Relaxed structures from a DFT study of the Σ3 (77-8)/(-1-14)[1-10] asymmetric tilt grain boundary in bcc Ta

They can include metastable forms and reference structures, such as a clean host or a free molecule. Learned potentials proposed many of the starting structures, and made any amorphous part.

One form of the boundary (Ta100), relaxed in r2SCAN:
100
Lattice="4.6737 0 0 -2.3369 14.8717 -0.0017 0 7.4741 26.0616" pbc="T T T"
Ta 1.168 7.436 0
Ta -1.168 11.456 0.336
Ta 3.505 0.649 0.491
Ta 1.168 4.705 0.731
Ta -1.168 8.703 1.086
Ta 1.168 12.753 1.343
Ta 1.168 1.945 1.505
Ta 3.505 5.973 1.79
Ta 1.168 9.988 2.141
Ta -1.168 14.047 2.352
Ta 3.505 3.222 2.48
Ta 1.168 7.242 2.878
Ta -1.168 11.271 3.187
Ta 1.168 15.327 3.289
Ta 1.168 4.478 3.599
Ta 3.505 8.505 3.95
Ta 1.168 12.534 4.175
Ta 1.168 1.732 4.357
Ta 3.505 5.817 4.64
Ta 1.168 9.673 5.022
Ta -1.168 13.886 5.21
Ta 3.505 3.254 5.258
Ta 1.168 6.779 5.851
Ta -1.168 11.155 6.015
Ta 1.168 15.665 6.069
Ta 1.168 3.694 6.697
Ta 3.505 8.395 6.778
Ta 1.168 13.15 6.907
Ta 3.505 5.652 7.526
Ta -1.168 15.594 7.599
Ta 1.168 10.54 7.678
Ta 3.505 2.934 8.303
Ta 1.168 7.875 8.41
Ta -1.168 12.818 8.413
Ta 1.168 5.156 9.098
Ta 1.168 15.062 9.133
Ta -1.168 10.069 9.165
Ta 3.505 7.323 9.909
Ta 1.168 12.282 9.949
Ta -1.168 17.277 9.864
Ta 3.505 4.584 10.646
Ta 1.168 9.51 10.717
Ta -1.168 14.513 10.693
Ta 1.168 16.72 11.443
Ta 1.168 6.754 11.474
Ta -1.168 11.724 11.499
Ta 1.168 4.018 12.246
Ta 1.168 13.954 12.241
Ta 3.505 8.935 12.274
Ta 3.505 6.177 13.034
Ta 1.168 11.171 13.031
Ta -1.168 16.166 13.029
Ta 1.168 8.389 13.821
Ta -1.168 13.408 13.789
Ta 1.168 18.324 13.816
Ta 1.168 5.623 14.619
Ta 3.505 10.619 14.564
Ta 1.168 15.588 14.588
Ta 1.168 12.832 15.346
Ta 3.505 7.83 15.369
Ta -1.168 17.759 15.416
Ta 1.168 10.061 16.114
Ta 3.505 5.066 16.199
Ta -1.168 15.02 16.154
Ta 1.168 7.281 16.93
Ta 3.505 12.273 16.897
Ta 1.168 17.186 16.964
Ta 3.505 9.525 17.649
Ta 1.168 14.467 17.652
Ta -1.168 19.409 17.76
Ta 1.168 11.803 18.385
Ta 3.505 6.749 18.463
Ta -1.168 16.691 18.537
Ta 1.168 9.193 19.156
Ta -1.168 13.948 19.285
Ta 1.168 18.649 19.366
Ta 1.168 6.677 19.994
Ta 3.505 11.188 20.048
Ta 1.168 15.563 20.212
Ta -1.168 19.089 20.805
Ta 3.505 8.457 20.852
Ta 1.168 12.67 21.04
Ta -1.168 16.526 21.422
Ta 1.168 20.611 21.706
Ta 1.168 9.809 21.888
Ta -1.168 13.838 22.112
Ta 1.168 17.865 22.463
Ta 1.168 7.016 22.773
Ta 3.505 11.072 22.876
Ta 1.168 15.101 23.184
Ta -1.168 19.121 23.583
Ta 3.505 8.296 23.71
Ta 1.168 12.354 23.922
Ta -1.168 16.37 24.272
Ta 1.168 20.397 24.558
Ta 1.168 9.59 24.719
Ta 3.505 13.64 24.977
Ta 1.168 17.638 25.331
Ta -1.168 21.694 25.572
Ta 3.505 10.887 25.726

One form of the boundary (Ta200), relaxed in r2SCAN:
200
Lattice="9.3474 0 0.0029 -2.3369 14.8717 -0.0006 -0.0182 7.1774 26.1191" pbc="T T T"
Ta 1.165 2.021 0.121
Ta 5.848 1.98 0.194
Ta 3.501 6.056 0.409
Ta 8.185 6.054 0.415
Ta 1.163 10.138 0.582
Ta 5.846 10.094 0.632
Ta 3.525 14.125 0.918
Ta -1.184 14.151 0.871
Ta 3.498 3.313 1.19
Ta 8.19 3.282 1.23
Ta 5.845 7.338 1.431
Ta 1.167 7.365 1.419
Ta -1.195 11.405 1.624
Ta 3.534 11.391 1.638
Ta 3.5 0.578 1.92
Ta 5.852 15.381 2.005
Ta 1.164 4.597 2.264
Ta 5.852 4.585 2.251
Ta -1.174 8.639 2.424
Ta 3.513 8.635 2.424
Ta 1.164 12.689 2.629
Ta 5.848 12.615 2.834
Ta 1.149 1.847 3.034
Ta 5.871 1.834 3.033
Ta 3.498 5.872 3.247
Ta 8.189 5.866 3.255
Ta 1.166 9.93 3.346
Ta 5.845 9.814 3.58
Ta -1.122 14.005 3.727
Ta 3.471 13.99 3.736
Ta 3.493 3.119 4.03
Ta 8.198 3.07 4.072
Ta 1.166 7.194 4.205
Ta 5.843 7.025 4.359
Ta -1.153 11.322 4.443
Ta 3.489 11.308 4.446
Ta 1.163 15.293 4.768
Ta 5.86 14.991 4.918
Ta 1.162 4.392 5.096
Ta 5.851 4.247 5.154
Ta 3.556 8.643 5.253
Ta 8.129 8.655 5.252
Ta 1.162 12.714 5.49
Ta 3.54 16.32 5.936
Ta -1.196 16.395 5.916
Ta 5.842 11.251 6.021
Ta 3.536 5.936 6.065
Ta 8.149 5.955 6.069
Ta 1.172 10.214 6.102
Ta -1.269 13.507 6.67
Ta 3.605 13.469 6.679
Ta 3.52 3.202 6.837
Ta 8.163 3.262 6.862
Ta 1.169 7.792 6.926
Ta 5.843 8.344 6.871
Ta -1.207 10.585 7.535
Ta 3.548 10.567 7.54
Ta 1.17 15.327 7.568
Ta 1.172 5.306 7.737
Ta 5.842 5.548 7.668
Ta 5.836 15.483 7.679
Ta 1.167 12.629 8.333
Ta 5.835 2.782 8.427
Ta 3.562 7.734 8.392
Ta 8.125 7.749 8.399
Ta 5.841 12.77 8.385
Ta 1.177 2.712 8.459
Ta 1.168 9.932 9.137
Ta 5.844 9.996 9.113
Ta 3.484 14.9 9.15
Ta 3.55 4.961 9.191
Ta 8.138 4.988 9.213
Ta -1.152 14.895 9.157
Ta 5.842 7.203 9.946
Ta -1.167 12.166 9.901
Ta 3.499 12.159 9.898
Ta 1.188 17.076 9.947
Ta 1.17 7.201 9.962
Ta 5.822 17.111 9.979
Ta 5.837 4.414 10.749
Ta 3.505 9.409 10.696
Ta 8.176 9.418 10.7
Ta 1.171 14.331 10.695
Ta 5.834 14.346 10.705
Ta 1.175 4.427 10.753
Ta 3.51 6.641 11.507
Ta 8.171 6.651 11.511
Ta 1.165 11.592 11.475
Ta 5.838 11.596 11.478
Ta -1.16 16.52 11.521
Ta 3.494 16.507 11.517
Ta 3.506 3.858 12.29
Ta 8.173 3.858 12.292
Ta 1.165 8.853 12.275
Ta 5.838 8.863 12.275
Ta -1.169 13.76 12.276
Ta 3.498 13.75 12.275
Ta 1.164 6.102 13.056
Ta 5.836 6.101 13.06
Ta -1.174 11.025 13.059
Ta 3.5 11.025 13.059
Ta 1.165 15.949 13.059
Ta 5.836 15.947 13.063
Ta 3.502 8.299 13.844
Ta 8.169 8.29 13.843
Ta 1.162 13.186 13.844
Ta 5.835 13.197 13.844
Ta -1.173 18.192 13.827
Ta 3.495 18.191 13.829
Ta 3.506 5.543 14.602
Ta 8.161 5.529 14.598
Ta 1.162 10.454 14.641
Ta 5.836 10.457 14.644
Ta -1.171 15.399 14.608
Ta 3.491 15.408 14.612
Ta 1.166 7.703 15.414
Ta 5.83 7.718 15.424
Ta -1.175 12.631 15.419
Ta 3.495 12.641 15.423
Ta 1.164 17.635 15.37
Ta 5.825 17.623 15.366
Ta 1.178 4.938 16.14
Ta 5.813 4.974 16.172
Ta 3.502 9.89 16.221
Ta 8.167 9.884 16.218
Ta 1.158 14.846 16.173
Ta 5.83 14.848 16.157
Ta -1.137 17.062 16.906
Ta 3.451 17.089 16.928
Ta 3.517 7.149 16.969
Ta 8.152 7.155 16.962
Ta 1.157 12.054 17.006
Ta 5.832 12.117 16.982
Ta 1.159 9.279 17.734
Ta -1.125 14.301 17.72
Ta 3.438 14.315 17.727
Ta 1.165 19.267 17.692
Ta 5.824 19.337 17.66
Ta 5.833 9.42 17.786
Ta 1.165 6.566 18.44
Ta 5.829 16.744 18.382
Ta 1.158 16.501 18.451
Ta 5.831 6.722 18.551
Ta 3.453 11.482 18.579
Ta 8.207 11.464 18.584
Ta 1.157 13.705 19.248
Ta 5.832 14.257 19.193
Ta -1.163 18.788 19.257
Ta 3.481 18.848 19.282
Ta 8.269 8.542 19.449
Ta 3.396 8.58 19.44
Ta 5.828 11.835 20.017
Ta 1.159 10.799 20.098
Ta -1.148 16.094 20.05
Ta 3.464 16.113 20.054
Ta 3.461 5.729 20.183
Ta 8.197 5.654 20.203
Ta 5.838 9.336 20.629
Ta -1.129 13.394 20.867
Ta 3.444 13.406 20.866
Ta 5.838 17.658 21.023
Ta 1.149 17.802 20.965
Ta 1.14 7.058 21.201
Ta 5.838 6.756 21.351
Ta 3.511 10.741 21.673
Ta 8.153 10.727 21.676
Ta 1.157 15.025 21.76
Ta 5.834 14.855 21.914
Ta -1.198 18.979 22.047
Ta 3.508 18.93 22.089
Ta 8.122 8.044 22.392
Ta 3.529 8.06 22.383
Ta 1.155 12.236 22.539
Ta 5.835 12.12 22.773
Ta -1.189 16.183 22.864
Ta 3.502 16.178 22.872
Ta 1.129 20.215 23.086
Ta 5.851 20.202 23.085
Ta 1.152 9.434 23.285
Ta 5.836 9.36 23.49
Ta 3.487 13.415 23.695
Ta 8.175 13.41 23.695
Ta 1.148 17.465 23.868
Ta 5.836 17.452 23.855
Ta 1.148 6.669 24.114
Ta 3.5 21.471 24.199
Ta 8.196 10.644 24.495
Ta 3.467 10.658 24.481
Ta 1.155 14.711 24.688
Ta 5.834 14.684 24.7
Ta 3.502 18.737 24.929
Ta -1.19 18.767 24.889
Ta 3.475 7.925 25.201
Ta 8.184 7.898 25.248
Ta 5.838 11.912 25.537
Ta 1.154 11.956 25.487
Ta -1.184 15.995 25.704
Ta 3.5 15.993 25.71
Ta 1.152 20.07 25.925
Ta 5.836 20.028 25.998

The cleaved cell (Ta18, net moment 0.9 μB), relaxed in r2SCAN:
18
Lattice="4.6737 0 0 -2.3369 4.9572 0 0 0 27.0212" pbc="T T F"
Ta 2.334 2.378 7.139
Ta -0.003 4.481 7.774
Ta -0.003 1.707 8.426
Ta 2.334 3.907 9.244
Ta 2.334 1.174 9.944
Ta -0.003 3.345 10.769
Ta -0.003 0.572 11.576
Ta 2.334 2.752 12.368
Ta -0.003 4.955 13.103
Ta -0.003 2.209 13.919
Ta 2.334 4.412 14.653
Ta 2.334 1.635 15.445
Ta -0.003 3.82 16.252
Ta -0.003 1.034 17.077
Ta 2.334 3.258 17.778
Ta 2.334 0.5 18.595
Ta -0.003 2.684 19.247
Ta 2.334 4.787 19.882
